Relaxed crystal structures

Sc2Pd5Bi3 (P4/mmm), relaxed in r2SCAN+rVV10:
{"group": "P4/mmm", "cell": {"a": 4.005, "c": 13.779}, "sites": [["Sc", "1a", 0, 0, 0], ["Sc", "1d", 0.5, 0.5, 0.5], ["Pd", "1b", 0, 0, 0.5], ["Pd", "4i", 0, 0.5, 0.3585], ["Bi", "1c", 0.5, 0.5, 0], ["Bi", "2g", 0, 0, 0.2244]]}

Sc2Pd5Bi3 (R-3m), relaxed in r2SCAN+rVV10:
{"group": "R-3m", "cell": {"a": 4.662, "c": 30.9}, "sites": [["Bi", "3a", 0, 0, 0], ["Pd", "6c", 0, 0, 0.0901], ["Bi", "6c", 0, 0, 0.2055], ["Pd", "6c", 0, 0, 0.2976], ["Sc", "6c", 0, 0, 0.3979], ["Pd", "3b", 0, 0, 0.5]]}

ScPd2Bi (Fm-3m), relaxed in r2SCAN+rVV10:
{"group": "Fm-3m", "cell": {"a": 6.67}, "sites": [["Bi", "4a", 0, 0, 0], ["Sc", "4b", 0.5, 0.5, 0.5], ["Pd", "8c", 0.25, 0.25, 0.25]]}

Sc2Pd5Bi3 (C2/c), relaxed in r2SCAN+rVV10:
{"group": "C2/c", "cell": {"a": 16.972, "b": 10.409, "c": 8.197, "beta": 147.13}, "sites": [["Bi", "4e", 0, 0.1431, 0.25], ["Sc", "8f", 0.1965, 0.1411, 0.2418], ["Bi", "8f", 0.3994, 0.1467, 0.2447], ["Pd", "4e", 0, 0.4156, 0.25], ["Pd", "8f", 0.196, 0.41, 0.2629], ["Pd", "8f", 0.4043, 0.4172, 0.2493]]}

Pd2Bi (C2/m), relaxed in r2SCAN+rVV10:
{"group": "C2/m", "cell": {"a": 8.816, "b": 4.346, "c": 5.816, "beta": 98.86}, "sites": [["Pd", "2a", 0, 0, 0], ["Pd", "2c", 0, 0, 0.5], ["Pd", "4i", 0.3283, 0, 0.1955], ["Bi", "4i", 0.3508, 0, 0.7174]]}

Sc2Pd5Bi3 (P3m1), relaxed in r2SCAN+rVV10:
{"group": "P3m1", "cell": {"a": 4.469, "c": 95.064}, "sites": [["Bi", "1a", 0, 0, 0], ["Pd", "1b", "1/3", "2/3", 0.0112], ["Sc", "1c", "2/3", "1/3", 0.0205], ["Bi", "1b", "1/3", "2/3", 0.0402], ["Pd", "1c", "2/3", "1/3", 0.0506], ["Sc", "1a", 0, 0, 0.0604], ["Bi", "1c", "2/3", "1/3", 0.0799], ["Pd", "1a", 0, 0, 0.0903], ["Sc", "1b", "1/3", "2/3", 0.1002], ["Bi", "1a", 0, 0, 0.1197], ["Pd", "1b", "1/3", "2/3", 0.1301], ["Sc", "1c", "2/3", "1/3", 0.14], ["Bi", "1b", "1/3", "2/3", 0.1594], ["Pd", "1c", "2/3", "1/3", 0.1698], ["Sc", "1a", 0, 0, 0.1798], ["Bi", "1c", "2/3", "1/3", 0.1992], ["Pd", "1a", 0, 0, 0.2096], ["Sc", "1b", "1/3", "2/3", 0.2196], ["Bi", "1a", 0, 0, 0.239], ["Pd", "1b", "1/3", "2/3", 0.2493], ["Sc", "1c", "2/3", "1/3", 0.2594], ["Bi", "1b", "1/3", "2/3", 0.2788], ["Pd", "1c", "2/3", "1/3", 0.2891], ["Sc", "1a", 0, 0, 0.2992], ["Bi", "1c", "2/3", "1/3", 0.3185], ["Pd", "1a", 0, 0, 0.3289], ["Sc", "1b", "1/3", "2/3", 0.339], ["Bi", "1a", 0, 0, 0.3583], ["Pd", "1b", "1/3", "2/3", 0.3689], ["Sc", "1c", "2/3", "1/3", 0.3789], ["Bi", "1b", "1/3", "2/3", 0.3983], ["Bi", "1a", 0, 0, 0.425], ["Bi", "1b", "1/3", "2/3", 0.4531], ["Bi", "1a", 0, 0, 0.481], ["Bi", "1b", "1/3", "2/3", 0.5096], ["Bi", "1a", 0, 0, 0.5381], ["Bi", "1b", "1/3", "2/3", 0.5665], ["Bi", "1a", 0, 0, 0.5951], ["Bi", "1b", "1/3", "2/3", 0.6234], ["Bi", "1a", 0, 0, 0.6519], ["Bi", "1b", "1/3", "2/3", 0.6802], ["Bi", "1a", 0, 0, 0.7085], ["Bi", "1b", "1/3", "2/3", 0.7362], ["Bi", "1a", 0, 0, 0.7636], ["Pd", "1c", "2/3", "1/3", 0.4087], ["Pd", "1c", "2/3", "1/3", 0.4381], ["Pd", "1c", "2/3", "1/3", 0.4668], ["Pd", "1c", "2/3", "1/3", 0.4953], ["Pd", "1c", "2/3", "1/3", 0.5238], ["Pd", "1c", "2/3", "1/3", 0.5523], ["Pd", "1c", "2/3", "1/3", 0.5808], ["Pd", "1c", "2/3", "1/3", 0.6093], ["Pd", "1c", "2/3", "1/3", 0.6378], ["Pd", "1c", "2/3", "1/3", 0.6662], ["Pd", "1c", "2/3", "1/3", 0.6948], ["Pd", "1c", "2/3", "1/3", 0.7234], ["Pd", "1c", "2/3", "1/3", 0.7526], ["Pd", "1b", "1/3", "2/3", 0.7756], ["Sc", "1c", "2/3", "1/3", 0.7866], ["Pd", "1a", 0, 0, 0.7942], ["Pd", "1b", "1/3", "2/3", 0.8044], ["Pd", "1c", "2/3", "1/3", 0.8147], ["Sc", "1a", 0, 0, 0.824], ["Pd", "1b", "1/3", "2/3", 0.8333], ["Pd", "1c", "2/3", "1/3", 0.8434], ["Pd", "1a", 0, 0, 0.8528], ["Sc", "1b", "1/3", "2/3", 0.8625], ["Pd", "1c", "2/3", "1/3", 0.8722], ["Pd", "1a", 0, 0, 0.8817], ["Pd", "1b", "1/3", "2/3", 0.8912], ["Sc", "1c", "2/3", "1/3", 0.9009], ["Pd", "1a", 0, 0, 0.9106], ["Pd", "1b", "1/3", "2/3", 0.92], ["Pd", "1c", "2/3", "1/3", 0.9299], ["Sc", "1a", 0, 0, 0.9395], ["Pd", "1b", "1/3", "2/3", 0.9486], ["Pd", "1c", "2/3", "1/3", 0.9588], ["Pd", "1a", 0, 0, 0.969], ["Sc", "1b", "1/3", "2/3", 0.9768], ["Pd", "1c", "2/3", "1/3", 0.9877]]}

ScPd3 (Fm-3m), relaxed in r2SCAN+rVV10:
{"group": "Fm-3m", "cell": {"a": 6.328}, "sites": [["Sc", "4a", 0, 0, 0], ["Pd", "4b", 0.5, 0.5, 0.5], ["Pd", "8c", 0.25, 0.25, 0.25]]}

Sc2Pd5Bi3 (Pm), relaxed in r2SCAN+rVV10:
{"group": "Pm", "cell": {"a": 4.784, "b": 4.587, "c": 75.74, "beta": 90.14}, "sites": [["Sc", "1a", 0, 0, 0], ["Bi", "1b", 0.5, 0.5, 0.0012], ["Pd", "1b", 0.0007, 0.5, 0.0211], ["Sc", "1b", 0.5015, 0.5, 0.0423], ["Bi", "1a", 0.0015, 0, 0.0423], ["Pd", "1a", 0.5022, 0, 0.0627], ["Sc", "1a", 0.003, 0, 0.0835], ["Bi", "1b", 0.503, 0.5, 0.084], ["Pd", "1b", 0.0038, 0.5, 0.1041], ["Sc", "1b", 0.5046, 0.5, 0.125], ["Bi", "1a", 0.0046, 0, 0.1253], ["Pd", "1a", 0.5054, 0, 0.1455], ["Sc", "1a", 0.0062, 0, 0.1663], ["Bi", "1b", 0.5062, 0.5, 0.1667], ["Pd", "1b", 0.007, 0.5, 0.1869], ["Sc", "1b", 0.5078, 0.5, 0.2079], ["Bi", "1a", 0.0077, 0, 0.2081], ["Pd", "1a", 0.5085, 0, 0.2283], ["Sc", "1a", 0.0092, 0, 0.2491], ["Bi", "1b", 0.5101, 0.5, 0.2497], ["Pd", "1b", 0.0112, 0.5, 0.2695], ["Sc", "1b", 0.5123, 0.5, 0.2919], ["Bi", "1a", 0.0161, 0, 0.2903], ["Pd", "1a", 0.5256, 0, 0.3105], ["Sc", "1a", 0.0257, 0, 0.3304], ["Pd", "1b", 0.3881, 0.5, 0.329], ["Pd", "1a", 0.525, 0, 0.3478], ["Pd", "1b", 0.873, 0.5, 0.3482], ["Sc", "1b", 0.3723, 0.5, 0.367], ["Pd", "1a", 0.0171, 0, 0.367], ["Pd", "1a", 0.5274, 0, 0.3859], ["Pd", "1b", 0.8747, 0.5, 0.3857], ["Sc", "1a", 0.0316, 0, 0.4048], ["Pd", "1b", 0.3843, 0.5, 0.4046], ["Pd", "1a", 0.5305, 0, 0.4233], ["Pd", "1b", 0.8751, 0.5, 0.4237], ["Sc", "1b", 0.3744, 0.5, 0.4423], ["Pd", "1a", 0.0217, 0, 0.4423], ["Pd", "1a", 0.532, 0, 0.4614], ["Pd", "1b", 0.8772, 0.5, 0.461], ["Sc", "1a", 0.0341, 0, 0.48], ["Pd", "1b", 0.3872, 0.5, 0.48], ["Pd", "1a", 0.5332, 0, 0.4987], ["Pd", "1b", 0.8784, 0.5, 0.499], ["Sc", "1b", 0.377, 0.5, 0.5176], ["Pd", "1a", 0.0241, 0, 0.5177], ["Pd", "1a", 0.5343, 0, 0.5368], ["Pd", "1b", 0.879, 0.5, 0.5362], ["Sc", "1a", 0.0356, 0, 0.5555], ["Pd", "1b", 0.3904, 0.5, 0.5555], ["Pd", "1a", 0.5317, 0, 0.5743], ["Pd", "1b", 0.8825, 0.5, 0.574], ["Sc", "1b", 0.3819, 0.5, 0.5926], ["Pd", "1a", 0.021, 0, 0.593], ["Pd", "1a", 0.5136, 0, 0.6133], ["Pd", "1b", 0.8807, 0.5, 0.6109], ["Bi", "1a", 0.0027, 0, 0.6342], ["Bi", "1b", 0.4814, 0.5, 0.6381], ["Pd", "1b", -0.0235, 0.5, 0.6605], ["Bi", "1a", -0.0171, 0, 0.683], ["Bi", "1b", 0.4828, 0.5, 0.683], ["Pd", "1a", 0.4878, 0, 0.706], ["Bi", "1a", -0.01, 0, 0.7281], ["Bi", "1b", 0.4897, 0.5, 0.7288], ["Pd", "1b", -0.0087, 0.5, 0.7513], ["Bi", "1a", -0.008, 0, 0.7744], ["Bi", "1b", 0.4922, 0.5, 0.7738], ["Pd", "1a", 0.4927, 0, 0.797], ["Bi", "1a", -0.0067, 0, 0.8193], ["Bi", "1b", 0.4933, 0.5, 0.82], ["Pd", "1b", -0.0061, 0.5, 0.8426], ["Bi", "1a", -0.0051, 0, 0.8657], ["Bi", "1b", 0.4948, 0.5, 0.8649], ["Pd", "1a", 0.4957, 0, 0.8882], ["Bi", "1a", -0.0033, 0, 0.9107], ["Bi", "1b", 0.4967, 0.5, 0.9111], ["Pd", "1b", -0.0024, 0.5, 0.9342], ["Bi", "1a", -0.0015, 0, 0.9576], ["Bi", "1b", 0.4985, 0.5, 0.9559], ["Pd", "1a", 0.4993, 0, 0.9801]]}

Sc2Pd5Bi3 (Pc), relaxed in r2SCAN+rVV10:
{"group": "Pa", "cell": {"a": 7.55, "b": 4.572, "c": 48.256, "beta": 86.22}, "sites": [["Bi", "2a", 0, 0.2341, 0], ["Pd", "2a", 0.3299, 0.263, 0.0208], ["Sc", "2a", 0.6576, 0.2459, 0.04], ["Bi", "2a", 0.3035, 0.2516, 0.0786], ["Pd", "2a", 0.634, 0.2489, 0.0993], ["Sc", "2a", 0.9612, 0.2504, 0.1189], ["Bi", "2a", 0.6074, 0.2498, 0.1573], ["Pd", "2a", 0.9379, 0.2501, 0.1779], ["Sc", "2a", 0.2649, 0.2499, 0.1978], ["Bi", "2a", 0.9114, 0.2501, 0.236], ["Pd", "2a", 0.2414, 0.2499, 0.257], ["Sc", "2a", 0.5689, 0.2501, 0.2767], ["Bi", "2a", 0.2117, 0.2497, 0.3151], ["Bi", "2a", 0.8602, 0.2498, 0.3679], ["Bi", "2a", 0.1598, 0.2502, 0.4231], ["Bi", "2a", 0.8118, 0.2505, 0.4786], ["Bi", "2a", 0.1102, 0.2508, 0.5349], ["Bi", "2a", 0.7629, 0.2548, 0.5904], ["Bi", "2a", 0.0621, 0.2497, 0.6457], ["Bi", "2a", 0.7098, 0.2098, 0.6982], ["Pd", "2a", 0.5434, 0.2504, 0.3356], ["Pd", "2a", 0.508, 0.2502, 0.3937], ["Pd", "2a", 0.4868, 0.2496, 0.4504], ["Pd", "2a", 0.4607, 0.2493, 0.5067], ["Pd", "2a", 0.4362, 0.2475, 0.563], ["Pd", "2a", 0.4144, 0.2447, 0.6196], ["Pd", "2a", 0.3799, 0.2878, 0.6775], ["Sc", "2a", 0.3556, 0.3098, 0.7385], ["Pd", "2a", 0.6842, 0.1859, 0.7556], ["Pd", "2a", 0.0179, 0.3069, 0.7731], ["Pd", "2a", 0.3484, 0.184, 0.7933], ["Sc", "2a", 0.6857, 0.3201, 0.8123], ["Pd", "2a", 0.0226, 0.1816, 0.8299], ["Pd", "2a", 0.3536, 0.3118, 0.8491], ["Pd", "2a", 0.6847, 0.1817, 0.8683], ["Sc", "2a", 0.0216, 0.3203, 0.8861], ["Pd", "2a", 0.3586, 0.1843, 0.905], ["Pd", "2a", 0.6891, 0.3063, 0.9251], ["Pd", "2a", 0.0219, 0.188, 0.9423], ["Sc", "2a", 0.3507, 0.3003, 0.9602]]}

Sc2Pd5Bi3 (Cm), relaxed in r2SCAN+rVV10:
{"group": "Im", "cell": {"a": 13.36, "b": 4.445, "c": 6.841, "beta": 89.54}, "sites": [["Sc", "2a", 0.33, 0, 0], ["Sc", "2a", 0.6737, 0, -0.0187], ["Bi", "2a", 0.0082, 0, 0.5147], ["Bi", "2a", 0.3551, 0, 0.4692], ["Bi", "2a", 0.6479, 0, 0.4898], ["Pd", "2a", 0.4939, 0, 0.7751], ["Pd", "2a", 0.1858, 0, 0.7257], ["Pd", "2a", 0.8253, 0, 0.7184], ["Pd", "2a", 0.0062, 0, -0.0214], ["Pd", "2a", 0.8324, 0, 0.2493]]}

Sc2Pd5Bi3 (C2/m), relaxed in r2SCAN+rVV10:
{"group": "C2/m", "cell": {"a": 43.313, "b": 4.261, "c": 8.635, "beta": 95.71}, "sites": [["Sc", "4i", 0.1159, 0, 0.0297], ["Sc", "4i", 0.116, 0, 0.5861], ["Sc", "4i", 0.2956, 0, 0.1478], ["Sc", "4i", 0.2966, 0, 0.6485], ["Pd", "4i", 0.0706, 0, 0.7853], ["Pd", "4i", 0.1526, 0, 0.3266], ["Pd", "4i", 0.1593, 0, 0.8292], ["Pd", "4i", 0.2493, 0, 0.8756], ["Pd", "4i", 0.2501, 0, 0.3741], ["Pd", "4i", 0.3418, 0, 0.9248], ["Pd", "4i", 0.342, 0, 0.4173], ["Pd", "4i", 0.3834, 0, 0.1912], ["Pd", "4i", 0.4277, 0, 0.4408], ["Pd", "4i", 0.4279, 0, 0.9871], ["Bi", "4i", 0.0353, 0, 0.0833], ["Bi", "4i", 0.0354, 0, 0.4527], ["Bi", "4i", 0.2045, 0, 0.1072], ["Bi", "4i", 0.2044, 0, 0.5969], ["Bi", "4i", 0.391, 0, 0.696], ["Bi", "4i", 0.4727, 0, 0.2368]]}

ScPd2Bi (I4/mmm), relaxed in r2SCAN+rVV10:
{"group": "I4/mmm", "cell": {"a": 4.405, "c": 7.61}, "sites": [["Bi", "2a", 0, 0, 0], ["Sc", "2b", 0, 0, 0.5], ["Pd", "4d", 0, 0.5, 0.25]]}
